Relaxed structures from a DFT study of a C vacancy near the interface of SiO2 on the polar faces of 4H-SiC

They can include metastable forms and reference structures, such as a clean host or a free molecule. Learned potentials proposed many of the starting structures, and made any amorphous part.

A periodic cell (C90H8O63Si120, charge +1, net moment 1 μB), relaxed in r2SCAN:
281
Lattice="11.0972 0 0 -0.4268 11.089 0 -0.8096 0.6209 25.9901" pbc="T T T"
C 4.054 4.638 0.498
C 4.928 1.637 0.647
C 3.165 7.631 0.622
C 7.953 1.045 0.737
C 0.966 5.305 0.725
C 6.152 6.867 0.698
C 8.268 9.035 0.695
C 10.844 0.119 0.757
C 1.88 2.388 0.758
C 10.006 3.055 0.781
C 7.027 3.895 0.776
C 9.179 6.073 0.81
C 0.177 8.295 0.8
C 5.299 9.821 0.779
C 2.312 10.566 0.753
Si 3.621 2.903 1.228
Si 2.749 5.858 1.162
Si 6.59 2.181 1.346
Si 5.732 5.135 1.288
Si 7.848 7.327 1.345
Si 4.872 8.09 1.327
Si 1.89 8.824 1.336
Si 7.028 10.326 1.267
Si 1.453 0.667 1.373
Si 0.598 3.584 1.379
Si 8.732 4.324 1.385
Si -0.231 6.591 1.431
Si 9.976 9.506 1.369
Si 4.028 11.047 1.357
Si 9.627 1.37 1.491
C 2.747 5.851 3.124
C 6.59 2.16 3.237
C 3.616 2.907 3.162
C 5.724 5.12 3.195
C 7.871 7.327 3.234
C 4.874 8.079 3.216
C 1.9 8.813 3.23
C 7.03 10.319 3.193
C 4.03 11.043 3.24
C 1.462 0.676 3.258
C 9.597 1.396 3.329
C 0.613 3.617 3.262
C 8.731 4.366 3.263
C -0.227 6.58 3.289
C 9.994 9.529 3.257
Si 3.18 1.187 3.849
Si 5.306 3.396 3.839
Si 2.335 4.135 3.815
Si 4.444 6.348 3.82
Si 1.492 7.079 3.846
Si 6.588 8.579 3.835
Si 6.167 0.438 3.856
Si 0.204 1.905 3.916
Si 8.296 2.642 3.887
Si 10.44 4.853 3.891
Si 7.434 5.604 3.854
Si 9.577 7.813 3.887
Si 3.602 9.314 3.859
Si 0.613 10.034 3.875
Si 8.723 10.759 3.896
C 5.311 3.393 5.748
C 2.338 4.138 5.735
C 4.451 6.353 5.734
C 1.489 7.082 5.749
C 6.587 8.577 5.743
C 6.169 0.429 5.755
C 3.18 1.185 5.758
C 0.195 1.91 5.796
C 8.297 2.645 5.774
C 10.438 4.862 5.777
C 7.439 5.609 5.755
C 9.581 7.819 5.779
C 3.604 9.313 5.76
C 0.616 10.04 5.778
C 8.723 10.767 5.785
Si 1.475 0.683 6.395
Si 9.575 1.408 6.391
Si 6.588 2.152 6.373
Si 3.607 2.907 6.378
Si 0.636 3.641 6.382
Si 8.724 4.374 6.38
Si 5.728 5.123 6.367
Si 2.759 5.855 6.382
Si -0.22 6.591 6.376
Si 7.862 7.341 6.372
Si 4.881 8.077 6.369
Si 1.903 8.805 6.382
Si 10.006 9.543 6.406
Si 7.014 10.291 6.395
Si 4.034 11.038 6.379
C 1.472 0.69 8.29
C 9.574 1.407 8.276
C 6.589 2.146 8.263
C 3.608 2.906 8.283
C 0.642 3.643 8.27
C 8.728 4.374 8.268
C 5.727 5.127 8.264
C 2.758 5.858 8.292
C -0.216 6.598 8.263
C 7.859 7.352 8.261
C 4.883 8.078 8.275
C 1.903 8.806 8.278
C 10.007 9.551 8.304
C 7.016 10.3 8.298
C 4.033 11.039 8.287
Si 9.16 6.131 8.844
Si 7.871 0.935 8.931
Si 4.889 1.685 8.909
Si 1.91 2.417 8.925
Si 10.037 3.123 8.864
Si 6.992 3.872 8.859
Si 4.032 4.625 8.926
Si 1.051 5.362 8.917
Si 6.161 6.849 8.906
Si 3.186 7.583 8.922
Si 0.197 8.317 8.915
Si 8.29 9.068 8.928
Si 5.314 9.797 8.909
Si 2.316 10.535 8.883
Si -0.665 11.284 8.921
C 10.051 3.112 10.733
C 6.983 3.859 10.726
C 9.159 6.138 10.702
C 4.894 1.702 10.837
C 1.914 2.422 10.846
C 4.038 4.625 10.846
C 1.053 5.358 10.835
C 6.159 6.856 10.818
C 3.192 7.588 10.845
C 0.198 8.316 10.82
C 8.282 9.078 10.845
C 5.311 9.805 10.833
C 2.299 10.536 10.771
C -0.664 11.296 10.826
C 7.874 0.941 10.865
Si 8.732 4.37 11.13
Si 4.003 11.053 11.292
Si 1.481 0.692 11.421
Si 5.77 5.112 11.414
Si -0.254 6.577 11.411
Si 7.879 7.321 11.415
Si 1.907 8.824 11.436
Si 10.013 9.565 11.42
Si 9.589 1.444 11.475
Si 6.602 2.168 11.497
Si 3.608 2.912 11.506
Si 0.607 3.635 11.467
Si 2.764 5.857 11.467
Si 4.892 8.092 11.488
Si 6.997 10.317 11.501
C 8.738 4.344 12.859
C 1.529 0.67 13.298
C 5.819 5.108 13.303
C -0.271 6.551 13.316
C 7.907 7.287 13.315
C 1.919 8.847 13.336
C 10.021 9.576 13.296
C 0.575 3.63 13.428
C 2.792 5.862 13.38
C 6.978 10.311 13.434
C 9.596 1.459 13.461
C 6.597 2.162 13.488
C 3.621 2.895 13.491
C 4.918 8.111 13.461
Si 7.646 5.455 13.836
Si 8.373 2.894 13.941
Si 10.207 4.806 13.88
Si 1.435 7.083 13.921
Si 9.608 7.826 13.874
Si 0.62 10.058 13.928
Si 0.237 1.886 14.023
Si 5.358 3.45 14.017
Si 4.549 6.322 13.953
Si 6.681 8.529 14.023
Si 8.74 10.79 13.978
Si 3.155 1.171 14.07
Si 2.252 4.192 14.068
O 4.05 10.945 14.119
Si 3.553 9.176 14.186
Si 6.266 0.471 14.348
C 8.74 4.431 15.188
H 1.274 7.163 15.366
O 9.576 7.952 15.504
O 5.504 3.677 15.643
O 4.762 6.208 15.581
O 7.026 8.54 15.649
O 0.684 10.23 15.572
O 8.75 10.521 15.608
O 2.894 1.125 15.679
O 0.389 1.662 15.684
O 1.998 4.455 15.679
O 3.292 8.886 15.759
Si 8.528 9.002 16.176
Si 1.484 0.565 16.291
H 8.727 4.475 16.273
Si 5.173 4.975 16.564
Si 6.235 0.689 16.88
H 10.403 1.775 17.116
Si 2.364 5.093 17.135
O 2.337 6.708 17.148
O 7.503 1.661 17.173
Si 3.017 8.174 17.215
O 3.871 4.609 17.443
O 4.93 1.418 17.56
O 5.971 10.298 17.569
O 6.269 5.372 17.669
O 8.824 8.957 17.734
O 4.486 8.059 17.855
O 1.198 11.493 17.878
O 10.019 1.509 17.963
O 2.042 9.075 18.123
Si 8.572 2.092 18.329
O 1.47 4.492 18.332
O 8.649 3.722 18.43
Si 5.574 9.033 18.538
O 8.947 6.436 18.65
Si 8.412 7.945 18.93
Si 4.62 2.171 18.985
O 6.799 8.069 18.958
Si 1.455 10.312 18.993
O 3.067 2.582 19.187
O 5.589 3.418 19.234
Si 5.92 4.998 19.254
Si 8.722 5.013 19.42
Si 1.925 3.623 19.646
O 8.11 1.399 19.718
O 0.042 10.009 19.689
H 4.848 5.813 19.813
O 4.924 9.601 19.884
O 5.022 1.133 20.141
O 7.271 5.175 20.129
O 0.606 2.867 20.206
O 2.525 10.655 20.173
O 9.056 8.504 20.287
O 9.877 4.772 20.511
Si 4.097 10.771 20.606
Si 10.06 9.646 20.837
O 2.448 4.602 20.858
Si 8.633 1.135 21.229
Si -0.478 3.522 21.239
O 9.177 10.924 21.285
O 9.525 2.424 21.657
O 1.057 6.668 21.738
Si 1.653 5.21 22.15
O -0.243 9.002 22.09
O 7.327 0.957 22.183
O 4.534 10.689 22.158
O 0.407 4.178 22.45
Si 0.205 7.607 22.753
Si 5.616 11.524 23.047
O 9.975 6.766 23.191
O 2.525 5.468 23.49
O 5.199 1.548 23.825
O 1.16 7.893 24.035
O 8.817 4.463 24.099
O 4.141 3.701 24.233
O 9.748 2.038 24.302
O 5.067 6 24.303
O 3.94 8.202 24.266
O 6.681 8.242 24.281
O 2.371 10.121 24.324
O 8.704 10.381 24.329
O 6.156 10.642 24.273
O -0.009 11.252 24.326
O 2.612 1.597 24.369
Si 9.586 5.872 24.472
Si 3.676 5.172 24.598
Si 4.073 2.204 24.751
Si 5.317 7.519 24.818
Si 2.44 8.567 24.759
Si 7.312 9.673 24.828
Si 1.491 11.328 24.898
Si 9.623 11.636 24.879
Si 8.785 3.125 25.042
O 7.433 2.142 25.326
O -0.096 5.66 25.287
O 8.556 6.774 25.352
H 0.988 3.021 25.653
H 6.249 4.503 25.671
H -0.652 8.868 25.694
H 4.46 10.454 25.676

A periodic cell (C90H8O63Si120, charge -4), relaxed in r2SCAN:
281
Lattice="11.0972 0 0 -0.4268 11.089 0 -0.8096 0.6209 25.9901" pbc="T T T"
C 4.057 4.649 0.489
C 4.938 1.649 0.64
C 3.169 7.652 0.623
C 7.965 1.071 0.744
C 0.979 5.316 0.736
C 6.164 6.877 0.692
C 8.278 9.049 0.697
C 10.852 0.128 0.755
C 1.898 2.404 0.754
C 10.011 3.082 0.769
C 7.027 3.915 0.779
C 9.184 6.088 0.813
C 0.185 8.31 0.806
C 5.305 9.833 0.786
C 2.315 10.589 0.765
Si 3.636 2.916 1.24
Si 2.771 5.872 1.186
Si 5.723 5.148 1.308
Si 4.883 8.098 1.348
Si 7.037 10.339 1.296
Si 1.448 0.695 1.395
Si 6.588 2.2 1.362
Si 0.607 3.581 1.395
Si 8.736 4.337 1.384
Si -0.223 6.606 1.444
Si 7.852 7.344 1.358
Si 1.895 8.842 1.35
Si 9.981 9.524 1.385
Si 4.038 11.065 1.369
Si 9.654 1.388 1.503
C 2.757 5.852 3.13
C 6.59 2.163 3.237
C 3.617 2.908 3.172
C 5.728 5.126 3.202
C 7.876 7.329 3.238
C 4.877 8.089 3.224
C 1.909 8.814 3.234
C 7.035 10.314 3.201
C 4.04 11.052 3.244
C 1.474 0.674 3.27
C 9.597 1.404 3.335
C 0.618 3.623 3.264
C 8.739 4.365 3.257
C -0.222 6.59 3.288
C 10.001 9.54 3.267
Si 5.311 3.395 3.841
Si 2.333 4.138 3.829
Si 4.448 6.357 3.82
Si 6.587 8.584 3.839
Si 6.18 0.435 3.869
Si 3.184 1.182 3.872
Si 0.209 1.905 3.904
Si 8.294 2.634 3.896
Si 10.453 4.855 3.892
Si 7.439 5.599 3.86
Si 1.5 7.075 3.858
Si 9.584 7.815 3.89
Si 3.611 9.321 3.878
Si 0.628 10.036 3.89
Si 8.717 10.77 3.902
C 5.312 3.378 5.748
C 2.346 4.121 5.741
C 4.455 6.342 5.733
C 6.591 8.559 5.746
C 6.17 0.414 5.765
C 3.188 1.166 5.774
C 0.205 1.891 5.794
C 8.3 2.633 5.774
C 10.445 4.849 5.772
C 7.444 5.594 5.75
C 1.496 7.074 5.754
C 9.585 7.806 5.775
C 3.61 9.302 5.772
C 0.624 10.025 5.785
C 8.724 10.75 5.787
Si 1.489 0.665 6.422
Si 9.581 1.395 6.391
Si 6.589 2.138 6.389
Si 3.614 2.89 6.399
Si 0.644 3.625 6.386
Si 8.731 4.361 6.38
Si 5.73 5.11 6.368
Si 2.764 5.844 6.391
Si -0.211 6.579 6.379
Si 7.866 7.326 6.373
Si 4.886 8.068 6.391
Si 1.914 8.801 6.411
Si 10.013 9.53 6.409
Si 7.012 10.277 6.415
Si 4.04 11.023 6.42
C 7.867 7.338 8.25
C 1.49 0.674 8.314
C 9.582 1.398 8.264
C 6.589 2.138 8.268
C 3.619 2.897 8.295
C 0.65 3.633 8.266
C 8.74 4.367 8.257
C 5.733 5.123 8.252
C 2.766 5.851 8.289
C -0.204 6.593 8.257
C 4.891 8.079 8.288
C 1.92 8.811 8.302
C 10.018 9.54 8.291
C 7.013 10.285 8.309
C 4.043 11.034 8.314
Si 7 3.87 8.849
Si 9.172 6.123 8.84
Si 7.877 0.924 8.93
Si 1.919 2.406 8.94
Si 10.046 3.111 8.861
Si 4.04 4.619 8.933
Si 1.061 5.353 8.919
Si 6.165 6.846 8.912
Si 3.196 7.577 8.941
Si 0.214 8.315 8.923
Si 8.302 9.053 8.917
Si -0.658 11.272 8.92
Si 4.891 1.664 8.971
Si 5.3 9.803 8.995
Si 2.357 10.535 8.987
C 10.059 3.1 10.722
C 7.008 3.877 10.696
C 9.178 6.129 10.689
C 7.882 0.929 10.84
C 1.917 2.413 10.844
C 4.043 4.636 10.834
C 1.06 5.347 10.828
C 6.171 6.844 10.808
C 3.201 7.579 10.844
C 0.213 8.305 10.81
C 8.312 9.045 10.802
C -0.674 11.277 10.802
C 4.909 1.73 10.855
C 5.299 9.809 10.893
C 2.358 10.541 10.867
Si 8.746 4.367 11.118
Si 1.478 0.662 11.415
Si 5.778 5.105 11.41
Si -0.241 6.573 11.411
Si 7.889 7.305 11.401
Si 10.024 9.544 11.407
Si 9.589 1.426 11.467
Si 6.615 2.19 11.459
Si 3.619 2.917 11.512
Si 0.615 3.62 11.466
Si 2.772 5.859 11.469
Si 4.902 8.092 11.51
Si 1.928 8.827 11.461
Si 7.02 10.268 11.453
Si 4.09 11.218 11.844
C 8.756 4.339 12.843
C 1.397 0.658 13.258
C 5.822 5.066 13.301
C -0.273 6.523 13.313
C 7.913 7.256 13.3
C 1.888 8.77 13.33
C 10.028 9.542 13.28
C 7.089 10.232 13.333
C 6.655 2.194 13.383
C 0.571 3.617 13.421
C 2.779 5.847 13.374
C 4.922 8.025 13.446
C 9.579 1.454 13.459
C 3.582 2.933 13.469
Si 6.131 0.363 13.728
Si 3.172 1.04 13.738
Si 7.644 5.43 13.809
Si 9.608 7.802 13.846
Si 8.355 2.879 13.895
Si 10.209 4.791 13.862
Si 4.545 6.288 13.933
Si 1.434 7.067 13.911
Si 0.632 10.019 13.88
Si 8.745 10.766 13.938
Si 0.226 1.862 14.001
Si 5.35 3.379 13.958
Si 2.264 4.171 14.037
Si 6.662 8.51 13.965
Si 3.568 9.271 14.189
C 8.738 4.412 15.163
O 5.917 0.45 15.402
O 3.023 0.968 15.45
H 1.261 7.072 15.364
O 9.556 7.931 15.488
O 0.682 10.189 15.536
O 5.516 3.584 15.611
O 4.719 6.11 15.585
O 7.002 8.542 15.615
O 8.749 10.515 15.585
O 0.481 1.647 15.673
O 1.99 4.416 15.673
O 3.241 8.689 15.754
Si 1.627 0.524 16.144
Si 8.501 8.997 16.115
H 8.719 4.458 16.248
Si 5.15 4.861 16.518
Si 6.119 0.673 16.967
H 10.396 1.647 17.038
Si 2.367 5.001 17.125
O 7.399 1.643 17.242
Si 3.001 8.085 17.205
O 2.34 6.603 17.264
O 3.867 4.476 17.444
O 4.84 1.414 17.674
O 6.237 5.264 17.655
O 8.779 8.941 17.692
O 5.92 10.31 17.704
O 1.341 11.461 17.766
O 9.982 1.484 17.903
O 4.459 8.023 17.918
O 2.018 8.982 18.145
Si 8.545 2.061 18.301
O 1.463 4.386 18.328
O 8.636 3.692 18.455
Si 5.542 9 18.585
O 8.928 6.421 18.653
Si 8.4 7.945 18.893
Si 1.493 10.301 18.908
O 6.79 8.046 18.992
Si 4.577 2.145 19.094
Si 5.871 4.978 19.238
O 3.022 2.512 19.339
O 5.517 3.41 19.371
Si 8.68 5 19.413
O 0.059 10.087 19.632
O 8.131 1.382 19.72
Si 1.878 3.585 19.677
H 4.82 5.839 19.77
O 4.923 9.524 19.977
O 7.227 5.176 20.112
O 2.541 10.626 20.134
O 5.033 1.095 20.226
O 0.541 2.86 20.244
O 9.093 8.524 20.226
O 9.818 4.775 20.536
Si 4.091 10.721 20.642
Si 10.094 9.671 20.776
O 2.397 4.59 20.873
Si 8.623 1.116 21.232
Si -0.535 3.531 21.27
O 9.199 10.927 21.273
O 9.474 2.426 21.687
O 1.043 6.663 21.74
O -0.205 9.01 22.023
O 7.308 0.906 22.165
Si 1.624 5.206 22.172
O 4.505 10.647 22.205
O 0.362 4.19 22.469
Si 0.214 7.634 22.746
Si 5.595 11.513 23.062
O 9.975 6.815 23.196
O 2.509 5.455 23.497
O 5.182 1.565 23.795
O 1.182 7.93 24.006
O 8.858 4.483 24.072
O 4.154 3.716 24.212
O 9.744 2.05 24.306
O 5.048 6.029 24.275
O 3.943 8.237 24.266
O 6.671 8.269 24.263
O 2.366 10.15 24.321
O 8.696 10.406 24.309
O 6.154 10.665 24.294
O -0.007 11.27 24.327
O 2.608 1.619 24.359
Si 9.598 5.899 24.481
Si 3.674 5.178 24.617
Si 4.072 2.221 24.762
Si 5.314 7.538 24.828
Si 2.446 8.6 24.78
Si 7.315 9.69 24.846
Si 1.491 11.354 24.924
Si 9.624 11.65 24.898
Si 8.786 3.153 25.049
O 7.423 2.19 25.309
O -0.081 5.703 25.279
O 8.552 6.792 25.345
H 1.007 3.038 25.65
H 6.251 4.516 25.675
H -0.646 8.885 25.701
H 4.461 10.471 25.684

A periodic cell (C90H8O63Si120, charge -4), relaxed in r2SCAN:
281
Lattice="11.0972 0 0 -0.4268 11.089 0 -0.8096 0.6209 25.9901" pbc="T T T"
C 4.072 4.652 0.482
C 4.951 1.655 0.637
C 3.185 7.655 0.619
C 10.868 0.129 0.75
C 7.982 1.072 0.738
C 1.913 2.407 0.746
C 0.994 5.317 0.73
C 6.182 6.88 0.683
C 8.297 9.049 0.693
C 10.026 3.084 0.763
C 7.044 3.917 0.772
C 9.2 6.088 0.812
C 0.202 8.311 0.8
C 5.321 9.836 0.781
C 2.331 10.591 0.76
Si 3.65 2.921 1.232
Si 2.787 5.875 1.179
Si 5.74 5.152 1.298
Si 4.9 8.099 1.34
Si 1.912 8.844 1.343
Si 7.056 10.341 1.287
Si 1.463 0.699 1.388
Si 6.606 2.201 1.354
Si 0.623 3.582 1.39
Si 8.753 4.337 1.38
Si -0.206 6.607 1.439
Si 7.87 7.345 1.353
Si 9.999 9.525 1.379
Si 4.054 11.068 1.362
Si 9.673 1.39 1.497
C 2.774 5.856 3.122
C 6.61 2.167 3.228
C 3.635 2.914 3.164
C 5.748 5.129 3.192
C 7.896 7.331 3.232
C 4.897 8.092 3.215
C 1.928 8.817 3.227
C 7.057 10.318 3.193
C 4.059 11.056 3.235
C 1.492 0.678 3.262
C 9.617 1.408 3.329
C 0.637 3.627 3.258
C 8.758 4.368 3.253
C -0.203 6.594 3.284
C 10.023 9.543 3.26
Si 5.332 3.398 3.831
Si 2.35 4.143 3.821
Si 4.467 6.358 3.805
Si 1.519 7.078 3.85
Si 6.608 8.587 3.828
Si 6.201 0.439 3.855
Si 3.203 1.187 3.86
Si 0.228 1.909 3.895
Si 8.315 2.638 3.89
Si 10.473 4.86 3.887
Si 7.459 5.602 3.853
Si 9.605 7.819 3.885
Si 3.63 9.325 3.864
Si 0.648 10.04 3.883
Si 8.741 10.774 3.892
C 6.195 0.418 5.749
C 5.333 3.381 5.738
C 2.366 4.127 5.732
C 7.466 5.599 5.744
C 4.475 6.342 5.718
C 1.518 7.08 5.748
C 6.616 8.562 5.733
C 3.209 1.173 5.761
C 0.227 1.897 5.788
C 8.324 2.636 5.769
C 10.467 4.856 5.768
C 9.609 7.813 5.771
C 3.632 9.305 5.758
C 0.647 10.031 5.779
C 8.753 10.756 5.776
Si 1.51 0.673 6.411
Si 9.606 1.398 6.389
Si 6.613 2.142 6.376
Si 3.635 2.897 6.386
Si 0.664 3.632 6.38
Si 8.752 4.367 6.375
Si 5.752 5.113 6.356
Si 2.785 5.849 6.381
Si -0.189 6.586 6.376
Si 7.89 7.331 6.366
Si 4.909 8.065 6.365
Si 1.936 8.807 6.399
Si 10.039 9.538 6.407
Si 7.043 10.281 6.391
Si 4.063 11.029 6.393
C 5.755 5.125 8.239
C 7.895 7.345 8.242
C 1.516 0.684 8.305
C 9.609 1.401 8.265
C 6.616 2.142 8.253
C 3.638 2.906 8.282
C 0.671 3.64 8.262
C 8.763 4.373 8.251
C 2.787 5.857 8.282
C -0.18 6.603 8.255
C 4.915 8.069 8.255
C 1.943 8.818 8.295
C 10.05 9.552 8.294
C 7.053 10.289 8.277
C 4.073 11.038 8.285
Si 7.022 3.872 8.842
Si 9.196 6.129 8.837
Si 7.899 0.926 8.927
Si 4.916 1.677 8.937
Si 1.94 2.416 8.935
Si 10.066 3.118 8.859
Si 4.064 4.626 8.923
Si 1.081 5.361 8.916
Si 6.195 6.844 8.894
Si 3.221 7.583 8.926
Si 0.238 8.323 8.927
Si 8.334 9.061 8.916
Si 5.348 9.789 8.912
Si 2.381 10.546 8.947
Si -0.625 11.283 8.932
C 10.072 3.107 10.718
C 7.017 3.87 10.683
C 9.202 6.136 10.686
C 7.897 0.927 10.832
C 4.913 1.704 10.828
C 1.937 2.434 10.841
C 4.066 4.64 10.827
C 1.077 5.358 10.826
C 6.203 6.844 10.788
C 3.224 7.589 10.831
C 0.246 8.324 10.823
C 8.344 9.059 10.802
C 5.362 9.771 10.781
C 2.401 10.56 10.847
C -0.618 11.296 10.828
Si 8.755 4.37 11.113
Si 5.805 5.109 11.402
Si -0.222 6.585 11.418
Si 7.919 7.317 11.399
Si 10.051 9.565 11.431
Si 1.537 0.7 11.457
Si 9.6 1.43 11.466
Si 6.618 2.179 11.487
Si 3.631 2.929 11.51
Si 0.621 3.632 11.465
Si 2.788 5.869 11.461
Si 4.934 8.073 11.478
Si 1.96 8.842 11.465
Si 7.036 10.273 11.471
Si 4.166 11.047 11.52
C 8.749 4.339 12.836
C 1.558 0.716 13.323
C 5.835 5.1 13.288
C -0.254 6.553 13.322
C 7.94 7.264 13.295
C 1.952 8.851 13.345
C 10.041 9.593 13.307
C 6.96 10.227 13.316
C 9.572 1.449 13.432
C 6.572 2.196 13.355
C 0.56 3.633 13.42
C 2.779 5.893 13.364
C 4.949 7.994 13.408
C 3.571 3.035 13.459
Si 7.651 5.444 13.803
Si 8.294 2.854 13.864
Si 5.368 3.417 13.939
Si 10.194 4.795 13.864
Si 4.558 6.285 13.921
Si 1.456 7.121 13.915
Si 9.623 7.837 13.858
Si 6.675 8.517 13.941
Si 0.676 10.088 13.92
Si 8.631 10.783 13.932
Si 4.944 11.268 13.875
Si 0.217 1.873 14.001
Si 2.238 4.234 14.022
Si 3.283 1.284 14.104
Si 3.689 9.212 14.173
C 8.71 4.403 15.153
H 1.285 7.146 15.365
O 5.901 0.377 15.502
O 9.553 7.959 15.5
O 5.505 3.606 15.6
O 4.718 6.128 15.574
O 6.983 8.512 15.602
O 0.749 10.26 15.578
O 8.692 10.518 15.582
O 2.853 1.304 15.73
O 0.312 1.646 15.685
O 1.966 4.483 15.658
O 3.313 8.718 15.744
Si 8.463 8.999 16.12
H 8.684 4.451 16.239
Si 1.493 0.622 16.262
Si 5.142 4.877 16.513
Si 6.106 0.656 17.036
H 10.273 1.64 17.021
Si 2.357 5.05 17.116
Si 3.026 8.131 17.202
O 7.349 1.681 17.285
O 2.343 6.657 17.256
O 3.848 4.505 17.429
O 6.22 5.27 17.662
O 8.728 8.935 17.703
O 4.818 1.369 17.76
O 5.972 10.318 17.805
O 9.928 1.492 17.919
O 4.465 8.047 17.938
O 1.183 11.505 17.871
O 2.048 9.065 18.111
Si 8.501 2.082 18.334
O 1.452 4.437 18.319
O 8.617 3.711 18.485
Si 5.536 9.01 18.647
O 8.907 6.43 18.674
Si 8.371 7.949 18.919
Si 1.459 10.311 18.949
Si 4.546 2.151 19.142
O 6.764 8.037 19.062
Si 5.843 4.989 19.244
O 2.989 2.538 19.337
O 5.484 3.423 19.389
Si 8.65 5.016 19.443
Si 1.856 3.623 19.666
O 0.044 10.011 19.666
O 8.099 1.407 19.756
H 4.787 5.852 19.762
O 4.874 9.535 20.018
O 7.192 5.191 20.128
O 0.513 2.907 20.228
O 2.501 10.639 20.178
O 4.972 1.13 20.314
O 9.058 8.521 20.259
O 9.777 4.798 20.578
Si 4.053 10.735 20.691
Si 10.065 9.657 20.81
O 2.387 4.617 20.864
Si 8.617 1.127 21.254
Si -0.55 3.554 21.282
O 9.192 10.937 21.28
O 9.479 2.432 21.704
O 1.042 6.684 21.744
O -0.24 9.018 22.07
O 7.309 0.906 22.191
Si 1.624 5.225 22.17
O 4.493 10.642 22.247
O 0.365 4.207 22.472
Si 0.209 7.638 22.763
Si 5.596 11.512 23.082
O 9.977 6.806 23.199
O 2.519 5.471 23.49
O 5.198 1.574 23.814
O 1.185 7.93 24.018
O 8.864 4.478 24.068
O 4.152 3.72 24.201
O 9.765 2.051 24.305
O 5.062 6.029 24.268
O 3.953 8.234 24.261
O 6.686 8.271 24.253
O 2.38 10.149 24.317
O 8.706 10.409 24.303
O 6.161 10.665 24.313
O 0.006 11.265 24.322
O 2.618 1.619 24.355
Si 9.605 5.891 24.482
Si 3.683 5.185 24.608
Si 4.077 2.23 24.762
Si 5.329 7.539 24.819
Si 2.458 8.6 24.778
Si 7.329 9.689 24.843
Si 1.503 11.352 24.918
Si 9.639 11.648 24.893
Si 8.802 3.15 25.046
O 7.443 2.186 25.306
O -0.072 5.698 25.275
O 8.561 6.787 25.344
H 1.022 3.042 25.642
H 6.27 4.519 25.668
H -0.629 8.886 25.695
H 4.477 10.473 25.68
